Relaxed structures: Fm-3m Au(111) on R-3c NaNO3(10-14)

11 cells of Au(111) on 2 of NaNO3(10-14), with [2-31] along [20-2-1]; the film is strained by +3.5% and −4.8% in the plane and +0.9% along its normal. The learned potential PET-MAD placed the film on the substrate, for up to three pairs of terminations. DFT then relaxed up to 6 Å on each side of the interface, with the rest of the substrate held and the rest of the film rigid, and the same atoms of each slab alone.

The interface (Au55N28Na28O84), relaxed in r2SCAN+rVV10:
195
Lattice="0 7.8798 0 -10.0689 0 0 0 0 44.8" pbc="T T F"
O -6.904 1.678 6.615
O -1.869 1.678 6.615
O -8.222 5.631 6.607
O -3.188 5.631 6.607
O -8.817 2.44 7.274
O -3.783 2.44 7.274
N -7.562 2.457 7.314
N -2.528 2.457 7.314
N -7.56 6.399 7.314
O -6.305 6.378 7.272
N -2.526 6.399 7.314
O -1.27 6.378 7.272
Na -5.05 0.474 7.412
Na -0.015 0.474 7.412
Na -10.067 4.418 7.407
Na -5.032 4.418 7.407
O -6.986 3.282 8.069
O -1.951 3.282 8.069
O -8.134 7.218 8.078
O -3.099 7.218 8.078
O -5.686 0.909 9.621
O -0.652 0.909 9.621
O -9.425 4.844 9.618
O -4.391 4.844 9.618
O -8.827 1.679 10.331
O -3.793 1.679 10.331
Na -7.546 3.64 10.34
Na -2.511 3.64 10.34
O -6.282 5.618 10.327
N -5.034 5.628 10.349
O -1.248 5.618 10.327
N 0.001 5.628 10.349
Na -7.564 7.581 10.341
Na -2.529 7.581 10.341
N -5.042 1.691 10.352
N -0.007 1.691 10.352
O -5.648 2.485 11.1
O -0.613 2.485 11.1
O -9.461 6.421 11.098
O -4.427 6.421 11.098
O -6.923 0.12 12.596
O -1.888 0.12 12.596
O -8.181 4.06 12.596
O -3.146 4.06 12.596
O -8.81 0.924 13.331
N -7.552 0.924 13.331
O -3.776 0.924 13.331
N -2.517 0.924 13.331
Na -5.035 2.894 13.331
Na 0 2.894 13.331
N -7.552 4.864 13.331
O -6.293 4.864 13.331
N -2.517 4.864 13.331
O -1.259 4.864 13.331
Na -5.035 6.833 13.331
Na 0 6.833 13.331
O -6.923 1.727 14.067
O -1.888 1.727 14.067
O -8.181 5.667 14.067
O -3.146 5.667 14.067
O -9.44 3.336 15.539
O -4.405 3.336 15.539
O -5.664 7.276 15.539
O -0.629 7.276 15.539
O -8.811 0.2 16.275
N -5.035 0.2 16.275
O -3.776 0.2 16.275
N 0 0.2 16.275
Na -7.552 2.17 16.275
Na -2.517 2.17 16.275
O -6.293 4.14 16.275
N -5.035 4.14 16.275
O -1.258 4.14 16.275
N 0 4.14 16.275
Na -7.552 6.11 16.275
Na -2.517 6.11 16.275
O -5.664 1.004 17.01
O -0.629 1.004 17.01
O -9.44 4.944 17.01
O -4.405 4.944 17.01
O -8.181 2.613 18.483
O -3.146 2.613 18.483
O -6.923 6.553 18.483
O -1.888 6.553 18.483
Na -5.035 1.447 19.218
Na 0 1.447 19.218
N -7.552 3.417 19.218
O -6.293 3.417 19.218
N -2.517 3.417 19.218
O -1.259 3.417 19.218
Na -5.035 5.387 19.218
Na 0 5.387 19.218
O -8.81 7.357 19.218
N -7.552 7.357 19.218
O -3.776 7.357 19.218
N -2.517 7.357 19.218
O -6.923 0.281 19.954
O -1.888 0.281 19.954
O -8.181 4.221 19.954
O -3.146 4.221 19.954
O -9.44 1.877 21.456
O -4.414 1.883 21.453
O -5.651 5.819 21.453
O -0.616 5.829 21.46
Na -7.543 0.689 22.181
Na -2.513 0.707 22.185
N -10.059 2.668 22.202
O -6.287 2.667 22.187
N -5.035 2.675 22.195
O -1.241 2.67 22.217
Na -7.543 4.641 22.187
Na -2.52 4.633 22.166
O -8.816 6.602 22.227
N -5.02 6.614 22.186
O -3.77 6.617 22.169
N 0 6.612 22.216
O -9.426 3.457 22.937
O -4.41 3.463 22.938
O -5.639 7.407 22.93
O -0.633 7.403 22.95
O -8.122 1.092 24.403
O -3.031 1.115 24.445
O -1.926 5.026 24.373
O -7.03 5.047 24.451
Na -4.962 0.039 25.141
N -7.545 1.939 25.126
Na -5.087 3.974 25.148
O -3.765 5.906 25.118
N -2.511 5.862 25.101
Na -0.002 0.046 25.176
O -6.289 1.972 25.177
N -2.492 1.995 25.16
Na -10.053 3.996 25.153
N -7.554 5.937 25.166
O -1.242 2.023 25.263
O -8.805 5.971 25.29
O -8.22 2.725 25.819
O -3.192 2.813 25.79
O -1.852 6.636 25.826
O -6.842 6.761 25.767
Au -3.961 0.013 28.475
Au -1.208 0.726 28.488
Au -8.556 1.423 28.485
Au -5.793 2.15 28.452
Au -3.041 2.871 28.486
Au -0.294 3.604 28.492
Au -7.615 4.299 28.489
Au -4.883 5.016 28.463
Au -2.137 5.735 28.495
Au -9.454 6.446 28.464
Au -6.702 7.175 28.482
Au -9.652 0.242 30.899
Au -6.904 0.966 30.885
Au -4.159 1.684 30.894
Au -1.415 2.399 30.898
Au -8.737 3.11 30.902
Au -5.99 3.825 30.891
Au -3.247 4.548 30.889
Au -0.496 5.268 30.901
Au -7.818 5.979 30.89
Au -5.076 6.694 30.896
Au -2.333 7.414 30.896
Au -5.317 0.521 33.266
Au -2.571 1.237 33.266
Au -9.894 1.954 33.266
Au -7.148 2.67 33.266
Au -4.402 3.387 33.266
Au -1.655 4.103 33.266
Au -8.978 4.819 33.266
Au -6.232 5.536 33.266
Au -3.486 6.252 33.266
Au -0.74 6.968 33.266
Au -8.063 7.685 33.266
Au -3.781 0.036 35.66
Au -1.035 0.752 35.66
Au -8.357 1.469 35.66
Au -5.611 2.185 35.66
Au -2.865 2.901 35.66
Au -0.119 3.618 35.66
Au -7.442 4.334 35.66
Au -4.696 5.05 35.66
Au -1.95 5.767 35.66
Au -9.273 6.483 35.66
Au -6.527 7.199 35.66
Au -9.558 0.27 38.116
Au -6.812 0.986 38.116
Au -4.066 1.702 38.116
Au -1.32 2.419 38.116
Au -8.642 3.135 38.116
Au -5.896 3.851 38.116
Au -3.15 4.568 38.116
Au -0.404 5.284 38.116
Au -7.727 6 38.116
Au -4.981 6.717 38.116
Au -2.235 7.433 38.116

The strained slab of Fm-3m Au(111) alone (Au55), relaxed in r2SCAN+rVV10:
55
Lattice="0 7.8798 0 -10.0689 0 0 0 0 23.04" pbc="T T F"
Au -1.226 0.683 6.725
Au -8.55 1.398 6.725
Au -5.804 2.115 6.724
Au -3.058 2.831 6.725
Au -0.311 3.548 6.726
Au -7.634 4.264 6.724
Au -4.888 4.981 6.724
Au -2.142 5.697 6.726
Au -9.465 6.414 6.725
Au -6.719 7.13 6.724
Au -3.973 7.846 6.724
Au -9.688 0.192 9.151
Au -6.942 0.908 9.151
Au -4.197 1.625 9.151
Au -1.45 2.341 9.151
Au -8.773 3.058 9.151
Au -6.027 3.774 9.15
Au -3.281 4.49 9.151
Au -0.535 5.207 9.151
Au -7.857 5.923 9.15
Au -5.111 6.639 9.151
Au -2.366 7.357 9.15
Au -5.362 0.431 11.522
Au -2.616 1.147 11.522
Au -9.939 1.864 11.522
Au -7.193 2.58 11.522
Au -4.447 3.297 11.522
Au -1.7 4.013 11.522
Au -9.023 4.729 11.522
Au -6.277 5.446 11.522
Au -3.531 6.162 11.522
Au -0.785 6.878 11.522
Au -8.108 7.595 11.522
Au -1.08 0.662 13.916
Au -8.402 1.379 13.916
Au -5.656 2.095 13.916
Au -2.91 2.812 13.916
Au -0.164 3.528 13.916
Au -7.487 4.244 13.916
Au -4.741 4.96 13.916
Au -1.995 5.677 13.916
Au -9.318 6.393 13.916
Au -6.572 7.109 13.916
Au -3.826 7.826 13.916
Au -9.603 0.18 16.372
Au -6.857 0.896 16.372
Au -4.111 1.612 16.372
Au -1.365 2.329 16.372
Au -8.687 3.045 16.372
Au -5.941 3.761 16.372
Au -3.195 4.478 16.372
Au -0.449 5.194 16.372
Au -7.772 5.91 16.372
Au -5.026 6.627 16.372
Au -2.28 7.343 16.372
